Relaxed surfaces of Zr4CoP (P4/mcc)

Miller indices refer to the conventional cell with roughly a = 6.4 Å, c = 5.5 Å. A slab's termination, or an adsorbate's site, needn't be the most stable one. Unless it was free, the lattice is the bulk crystal's, which may come from another functional.

A (111) slab (12 Co, 12 P and 48 Zr atoms), relaxed in r2SCAN:
72
Lattice="9.0256 0 0 0 14.1755 0 0 0 25.4396" pbc="T T F"
Co 0.103 3.355 7.839
Zr 2.282 4.558 7.908
Zr 6.601 11.854 7.972
P 1.982 1.916 8.061
Zr 8.462 0.712 8.536
Zr 0.957 7.436 8.524
Zr 3.792 7.694 8.536
Zr 5.392 0.524 8.607
Zr 2.557 10.903 8.928
Zr 6.897 3.697 9.01
P 0.129 12.154 8.986
P 4.609 5.09 9.112
Co 8.946 5.337 9.185
Co 4.593 12.45 9.266
Zr 6.827 6.851 9.505
Zr 2.309 13.971 9.543
Zr 5.329 9.857 10.058
Zr 8.35 9.853 10.133
Zr 3.765 2.732 10.187
Zr 0.768 2.891 10.248
Zr 2.338 5.791 10.703
Zr 6.933 12.902 10.699
Co 8.993 7.427 10.833
Co 4.522 0.315 10.971
P 4.574 7.379 11.033
P 0.099 0.305 11.061
Zr 2.264 8.918 11.156
Zr 6.791 1.82 11.293
Zr 8.267 4.951 11.815
Zr 0.88 11.958 11.84
Zr 3.833 11.986 11.757
Zr 5.331 4.867 11.899
Zr 6.875 7.908 12.433
Zr 2.355 0.887 12.504
P 4.544 9.426 12.621
Co 0.053 9.512 12.647
Co 4.566 2.365 12.793
P 0.031 2.451 12.818
Zr 6.867 10.99 12.935
Zr 2.363 3.969 13.006
Zr 0.818 7.01 13.54
Zr 3.754 6.927 13.625
Zr 5.393 14.095 13.6
Zr 8.346 14.067 13.682
Zr 2.279 10.057 14.147
Zr 6.777 2.959 14.283
P 0.061 4.498 14.407
P 4.612 11.572 14.379
Co 0.009 11.562 14.469
Co 4.48 4.45 14.606
Zr 6.851 6.086 14.736
Zr 2.42 13.151 14.741
Zr 5.281 8.986 15.192
Zr 3.837 2.024 15.307
Zr 8.278 9.145 15.253
Zr 0.817 2.02 15.381
Zr 2.314 5.026 15.935
Zr 6.822 12.082 15.896
Co 0.08 13.603 16.174
Co 4.433 6.54 16.255
P 0.096 6.787 16.328
Zr 2.384 8.18 16.429
Zr 7.069 0.974 16.512
P 4.642 13.899 16.453
Zr 0.879 11.353 16.833
Zr 8.305 4.184 16.904
Zr 5.47 4.441 16.915
Zr 3.949 11.165 16.903
P 6.495 9.962 17.378
Zr 2.089 0.023 17.468
Zr 6.795 7.319 17.531
Co 4.616 8.523 17.6

A (111) slab with F added as an adsorbate (12 Co, 1 F, 12 P and 48 Zr atoms), relaxed in r2SCAN with the first 38 atoms held:
73
Lattice="9.0256 0 0 0 14.1755 0 0 0 25.4396" pbc="T T F"
Co 0.103 3.355 6.589
Zr 2.282 4.558 6.658
Zr 6.601 11.854 6.722
P 1.982 1.916 6.811
Zr 8.462 0.712 7.286
Zr 0.957 7.436 7.274
Zr 3.792 7.694 7.286
Zr 5.392 0.524 7.357
Zr 2.557 10.903 7.678
P 0.129 12.154 7.736
Zr 6.897 3.697 7.76
P 4.609 5.09 7.862
Co 8.946 5.337 7.935
Co 4.593 12.45 8.016
Zr 6.827 6.851 8.255
Zr 2.309 13.971 8.293
Zr 5.329 9.857 8.808
Zr 3.765 2.732 8.937
Zr 8.35 9.853 8.883
Zr 0.768 2.891 8.998
Zr 6.933 12.902 9.449
Zr 2.338 5.791 9.453
Co 8.993 7.427 9.583
Co 4.522 0.315 9.721
P 0.099 0.305 9.811
P 4.574 7.379 9.783
Zr 2.264 8.918 9.906
Zr 6.791 1.82 10.043
Zr 3.833 11.986 10.507
Zr 5.331 4.867 10.649
Zr 8.267 4.951 10.565
Zr 0.88 11.958 10.59
Zr 6.875 7.908 11.183
Zr 2.355 0.887 11.254
P 4.544 9.426 11.371
Co 0.053 9.512 11.397
Co 4.566 2.365 11.543
P 0.031 2.451 11.568
Zr 2.366 3.965 11.747
Zr 6.869 10.991 11.686
Zr 0.807 7.006 12.289
Zr 3.749 6.928 12.376
Zr 5.394 14.094 12.353
Zr 8.34 14.062 12.428
Zr 2.275 10.055 12.898
Zr 6.771 2.963 13.058
P 4.615 11.57 13.129
P 0.066 4.484 13.168
Co 0.002 11.556 13.221
Co 4.475 4.458 13.348
Zr 6.838 6.088 13.489
Zr 2.422 13.143 13.487
Zr 5.28 8.99 13.945
Zr 8.269 9.151 13.999
Zr 0.824 1.977 14.116
Zr 3.832 2.023 14.067
Zr 2.294 4.994 14.684
Zr 6.821 12.082 14.655
Co 0.077 13.584 14.923
Co 4.408 6.555 14.995
P 0.08 6.822 15.064
Zr 2.382 8.173 15.182
P 4.65 13.901 15.205
Zr 7.096 0.968 15.257
Zr 8.306 4.28 15.643
Zr 0.885 11.346 15.585
Zr 5.392 4.477 15.689
Zr 3.946 11.167 15.653
P 6.506 9.948 16.132
Zr 2.092 0.016 16.215
Zr 6.781 7.303 16.311
Co 4.621 8.532 16.355
F 6.972 5.222 17.247

A (111) slab with F added as an adsorbate (12 Co, 1 F, 12 P and 48 Zr atoms), relaxed in r2SCAN with the first 38 atoms held:
73
Lattice="9.0256 0 0 0 14.1755 0 0 0 25.4396" pbc="T T F"
Co 0.103 3.355 6.589
Zr 2.282 4.558 6.658
Zr 6.601 11.854 6.722
P 1.982 1.916 6.811
Zr 8.462 0.712 7.286
Zr 0.957 7.436 7.274
Zr 3.792 7.694 7.286
Zr 5.392 0.524 7.357
Zr 2.557 10.903 7.678
P 0.129 12.154 7.736
Zr 6.897 3.697 7.76
P 4.609 5.09 7.862
Co 8.946 5.337 7.935
Co 4.593 12.45 8.016
Zr 6.827 6.851 8.255
Zr 2.309 13.971 8.293
Zr 5.329 9.857 8.808
Zr 3.765 2.732 8.937
Zr 8.35 9.853 8.883
Zr 0.768 2.891 8.998
Zr 6.933 12.902 9.449
Zr 2.338 5.791 9.453
Co 8.993 7.427 9.583
Co 4.522 0.315 9.721
P 0.099 0.305 9.811
P 4.574 7.379 9.783
Zr 2.264 8.918 9.906
Zr 6.791 1.82 10.043
Zr 3.833 11.986 10.507
Zr 5.331 4.867 10.649
Zr 8.267 4.951 10.565
Zr 0.88 11.958 10.59
Zr 6.875 7.908 11.183
Zr 2.355 0.887 11.254
P 4.544 9.426 11.371
Co 0.053 9.512 11.397
Co 4.566 2.365 11.543
P 0.031 2.451 11.568
Zr 6.865 10.986 11.678
Zr 2.36 3.973 11.754
Zr 0.822 7.008 12.291
Zr 5.383 14.094 12.345
Zr 3.754 6.929 12.373
Zr 8.335 14.077 12.429
Zr 2.278 10.057 12.904
Zr 6.782 2.958 13.04
P 4.605 11.568 13.131
P 0.06 4.5 13.157
Co 0.024 11.567 13.208
Co 4.49 4.456 13.359
Zr 6.853 6.086 13.487
Zr 2.409 13.153 13.516
Zr 5.287 8.984 13.938
Zr 3.847 2.036 14.046
Zr 8.285 9.141 13.995
Zr 0.827 2.027 14.132
Zr 6.828 12.081 14.618
Zr 2.319 5.031 14.674
Co 0.123 13.623 14.905
Co 4.441 6.542 15.008
P 0.101 6.786 15.075
Zr 2.392 8.177 15.183
P 4.663 13.912 15.201
Zr 7.096 0.955 15.256
Zr 3.96 11.152 15.647
Zr 0.85 11.361 15.579
Zr 8.313 4.185 15.661
Zr 5.478 4.45 15.675
P 6.516 9.965 16.112
Zr 6.809 7.323 16.282
Zr 2.184 0.054 16.376
Co 4.628 8.522 16.353
F 1.963 0.531 18.232

A (100) slab (4 Co, 4 P and 16 Zr atoms), relaxed in r2SCAN:
24
Lattice="5.4654 0 0 0 6.382 0 0 0 27.7641" pbc="T T F"
P 4.099 3.191 7.809
Zr 2.771 1.084 8.646
Zr 5.427 5.298 8.646
Zr 0.031 2.101 9.774
Zr 2.702 4.281 9.774
Co 4.099 0 10.437
Co 1.366 0 10.49
Zr 2.737 2.103 11.723
Zr 5.461 4.279 11.723
Zr 0.007 1.015 12.829
Zr 2.726 5.367 12.829
P 1.366 3.191 13.878
P 4.099 3.191 13.886
Zr 2.739 1.015 14.935
Zr 5.459 5.367 14.935
Zr 0.004 2.103 16.041
Zr 2.729 4.279 16.041
Co 1.366 0 17.327
Co 4.099 0 17.274
Zr 2.763 2.101 17.99
Zr 5.435 4.281 17.99
Zr 0.039 1.084 19.118
Zr 2.694 5.298 19.118
P 1.366 3.191 19.955

A (100) slab with F added as an adsorbate (8 Co, 1 F, 8 P and 32 Zr atoms), relaxed in r2SCAN with the first 26 atoms held:
49
Lattice="5.4654 6.382 0 -5.4654 6.382 0 0 0 27.7641" pbc="T T F"
P -1.366 3.191 6.559
P -1.366 9.573 6.559
Zr -0.039 5.298 7.396
Zr -2.694 7.466 7.396
Zr 2.771 7.466 7.396
Zr -0.039 11.68 7.396
Zr 0.031 2.101 8.524
Zr -2.763 4.281 8.524
Zr 2.702 4.281 8.524
Zr 0.031 8.483 8.524
Co -4.099 6.382 9.24
Co -1.366 6.382 9.187
Co 1.366 6.382 9.24
Co 4.099 6.382 9.187
Zr -0.004 4.279 10.473
Zr -2.729 8.485 10.473
Zr 2.737 8.485 10.473
Zr -0.004 10.661 10.473
Zr 0.007 1.015 11.579
Zr -2.739 5.367 11.579
Zr 2.726 5.367 11.579
Zr 0.007 7.397 11.579
P -1.366 3.191 12.636
P 1.366 3.191 12.628
P -1.366 9.573 12.636
P 1.366 9.573 12.628
Zr 0.003 5.369 13.698
Zr -2.736 7.394 13.698
Zr 2.737 7.397 13.676
Zr -0.005 11.749 13.675
Zr -0.007 2.078 14.811
Zr -2.74 4.291 14.784
Zr 2.739 4.304 14.812
Zr 0.007 8.472 14.783
Co -1.367 6.381 16.035
Co 4.099 6.381 16.047
Co 1.37 6.346 16.101
Co -4.103 6.416 16.099
Zr 2.747 8.487 16.693
Zr -0.016 10.656 16.691
Zr -0.034 4.298 16.767
Zr -2.701 8.463 16.767
Zr -2.782 5.306 17.877
Zr 0.048 7.452 17.878
Zr -0.032 1.026 18.04
Zr 2.763 5.349 18.039
P 1.364 3.188 18.689
P 1.364 9.571 18.673
F 4.097 6.38 19.369

A (100) slab with F added as an adsorbate (8 Co, 1 F, 8 P and 32 Zr atoms), relaxed in r2SCAN with the first 26 atoms held:
49
Lattice="5.4654 6.382 0 -5.4654 6.382 0 0 0 27.7641" pbc="T T F"
P -1.366 3.191 6.559
P -1.366 9.573 6.559
Zr -0.039 5.298 7.396
Zr -2.694 7.466 7.396
Zr 2.771 7.466 7.396
Zr -0.039 11.68 7.396
Zr 0.031 2.101 8.524
Zr -2.763 4.281 8.524
Zr 2.702 4.281 8.524
Zr 0.031 8.483 8.524
Co -4.099 6.382 9.24
Co -1.366 6.382 9.187
Co 1.366 6.382 9.24
Co 4.099 6.382 9.187
Zr -0.004 4.279 10.473
Zr -2.729 8.485 10.473
Zr 2.737 8.485 10.473
Zr -0.004 10.661 10.473
Zr 0.007 1.015 11.579
Zr -2.739 5.367 11.579
Zr 2.726 5.367 11.579
Zr 0.007 7.397 11.579
P -1.366 3.191 12.636
P 1.366 3.191 12.628
P -1.366 9.573 12.636
P 1.366 9.573 12.628
Zr -0.012 5.369 13.702
Zr -2.729 7.397 13.677
Zr 2.745 7.394 13.7
Zr -0.005 11.749 13.677
Zr 0.023 2.079 14.811
Zr -2.756 4.308 14.806
Zr 2.731 4.291 14.785
Zr 0.003 8.473 14.785
Co -1.393 6.33 16.081
Co -4.1 6.384 16.132
Co 1.366 6.385 16.09
Co 4.125 6.439 16.077
Zr -2.683 8.498 16.691
Zr -0.047 10.658 16.687
Zr -0.026 4.304 16.765
Zr 2.764 8.473 16.762
Zr 2.709 5.335 17.875
Zr 0.021 7.445 17.874
Zr 0.151 1.035 18.054
Zr -2.896 5.371 18.064
P 1.414 3.227 18.668
P 1.326 9.549 18.663
F -4.126 6.385 19.49

A (211) slab (8 Co, 8 P and 32 Zr atoms), relaxed in r2SCAN:
48
Lattice="8.4025 0 0 1.2924 10.4719 0 0 0 23.8548" pbc="T T F"
P 8.381 5.833 7.493
Co 7.434 0.773 7.715
Zr 3.8 8.216 7.896
Zr 3.439 2.828 7.954
Zr 8.174 3.295 8.105
Zr 5.692 5.277 8.111
Zr 8.79 8.576 8.095
Zr 6.179 10.467 8.152
Zr 1.58 0.46 8.615
Zr 2.364 5.802 8.65
Co 5.714 2.588 8.656
P 6.353 7.798 8.85
Co 3.995 4.201 9.917
P 4.565 9.385 10.149
Zr 7.392 0.867 10.159
Zr 8.07 6.165 10.255
Zr 1.485 3.212 10.594
Zr 2.013 8.394 10.633
Zr 4.082 1.447 10.688
Zr 4.679 6.699 10.694
Zr 6.468 3.767 10.959
Zr 7.134 9.035 11.164
P 1.511 0.512 11.337
Co 2.155 5.755 11.262
P 8.183 2.181 12.518
Co 8.833 7.41 12.593
Zr 3.853 4.13 12.691
Zr 4.52 9.398 12.896
Zr 5.613 1.246 13.167
Zr 8.974 4.771 13.222
Zr 6.309 6.466 13.161
Zr 9.502 9.953 13.261
Zr 2.918 7 13.6
Zr 2.303 1.826 13.696
P 6.422 3.78 13.706
Co 6.992 8.964 13.938
P 4.634 5.367 15.005
Co 3.981 0.105 15.198
Zr 8.115 2.233 15.24
Zr 8.623 7.363 15.205
Zr 4.808 2.698 15.703
Zr 5.295 7.888 15.743
Zr 2.813 9.87 15.749
Zr 2.198 4.589 15.76
Zr 7.548 10.337 15.901
Zr 7.187 4.949 15.958
Co 2.26 1.92 16.14
P 2.607 7.332 16.361

A (211) slab with F added as an adsorbate (8 Co, 1 F, 8 P and 32 Zr atoms), relaxed in r2SCAN with the first 24 atoms held:
49
Lattice="8.4025 0 0 1.2924 10.4719 0 0 0 23.8548" pbc="T T F"
P 8.381 5.833 6.243
Co 7.434 0.773 6.465
Zr 3.8 8.216 6.646
Zr 3.439 2.828 6.704
Zr 8.79 8.576 6.845
Zr 8.174 3.295 6.855
Zr 5.692 5.277 6.861
Zr 6.179 10.467 6.902
Zr 1.58 0.46 7.365
Co 5.714 2.588 7.406
Zr 2.364 5.802 7.4
P 6.353 7.798 7.6
Co 3.995 4.201 8.667
Zr 7.392 0.867 8.909
P 4.565 9.385 8.899
Zr 8.07 6.165 9.005
Zr 1.485 3.212 9.344
Zr 4.082 1.447 9.438
Zr 4.679 6.699 9.444
Zr 2.013 8.394 9.383
Zr 6.468 3.767 9.709
Zr 7.134 9.035 9.914
Co 2.155 5.755 10.012
P 1.511 0.512 10.087
P 8.194 2.179 11.266
Zr 3.869 4.127 11.443
Co 8.826 7.401 11.368
Zr 4.525 9.395 11.643
Zr 5.619 1.245 11.903
Zr 6.303 6.474 11.915
Zr 0.59 4.783 11.978
Zr 9.492 9.939 12.01
Zr 2.324 1.82 12.444
Zr 2.929 7.013 12.352
P 6.458 3.765 12.45
Co 6.99 8.957 12.726
P 4.594 5.392 13.741
Co 3.968 0.053 13.985
Zr 8.185 2.201 13.984
Zr 8.66 7.41 13.969
Zr 4.848 2.723 14.433
Zr 2.2 4.542 14.497
Zr 5.317 7.877 14.546
Zr 2.792 9.845 14.496
Zr 7.551 10.426 14.632
Zr 7.104 4.98 14.686
Co 2.324 1.861 14.9
P 2.626 7.316 15.124
F 6.966 6.901 15.75

A (211) slab with F added as an adsorbate (8 Co, 1 F, 8 P and 32 Zr atoms), relaxed in r2SCAN with the first 24 atoms held:
49
Lattice="8.4025 0 0 1.2924 10.4719 0 0 0 23.8548" pbc="T T F"
P 8.381 5.833 6.243
Co 7.434 0.773 6.465
Zr 3.8 8.216 6.646
Zr 3.439 2.828 6.704
Zr 8.79 8.576 6.845
Zr 8.174 3.295 6.855
Zr 5.692 5.277 6.861
Zr 6.179 10.467 6.902
Zr 1.58 0.46 7.365
Co 5.714 2.588 7.406
Zr 2.364 5.802 7.4
P 6.353 7.798 7.6
Co 3.995 4.201 8.667
Zr 7.392 0.867 8.909
P 4.565 9.385 8.899
Zr 8.07 6.165 9.005
Zr 1.485 3.212 9.344
Zr 4.082 1.447 9.438
Zr 4.679 6.699 9.444
Zr 2.013 8.394 9.383
Zr 6.468 3.767 9.709
Zr 7.134 9.035 9.914
Co 2.155 5.755 10.012
P 1.511 0.512 10.087
P 8.177 2.185 11.284
Co 8.813 7.401 11.317
Zr 3.852 4.125 11.465
Zr 4.502 9.388 11.627
Zr 5.618 1.243 11.921
Zr 6.284 6.469 11.916
Zr 8.972 4.758 11.972
Zr 9.503 9.961 12.007
Zr 2.911 6.999 12.334
Zr 2.302 1.821 12.457
P 6.441 3.766 12.451
Co 7.01 8.962 12.649
P 4.593 5.404 13.803
Co 4.036 0.028 13.908
Zr 8.611 7.39 13.902
Zr 8.154 2.238 14.016
Zr 4.778 2.769 14.426
Zr 2.124 4.6 14.512
Zr 5.29 7.934 14.486
Zr 2.736 9.823 14.463
Zr 7.173 4.938 14.712
Zr 7.573 10.371 14.654
Co 2.668 1.506 14.923
P 2.573 7.301 15.107
F 8.77 3.879 15.723
